Relaxed surfaces of Ga2SnBi2 (I4/mmm)

Miller indices refer to the conventional cell with roughly a = 3.9 Å, c = 17.5 Å. A slab's termination, or an adsorbate's site, needn't be the most stable one. Unless it was free, the lattice is the bulk crystal's, which may come from another functional.

A (001) slab (4 Bi, 4 Ga and 2 Sn atoms), relaxed in r2SCAN+rVV10 with the first 4 atoms held:
10
Lattice="3.8605 0 0 0 3.8605 0 0 0 29.2378" pbc="T T F"
Ga 1.93 0 13.367
Ga 0 1.93 13.367
Bi 1.93 1.93 15.871
Sn 0 0 17.687
Bi 0 0 7.486
Sn 1.93 1.93 9.052
Bi 0 0 10.941
Bi 1.93 1.93 19.527
Ga 1.93 0 21.97
Ga 0 1.93 21.97
